Relaxed crystal structures

Ge (Fm-3m), no spin, relaxed in r2SCAN:
{"group": "Fm-3m", "cell": {"a": 4.242}, "sites": [["Ge", "4a", 0, 0, 0]]}
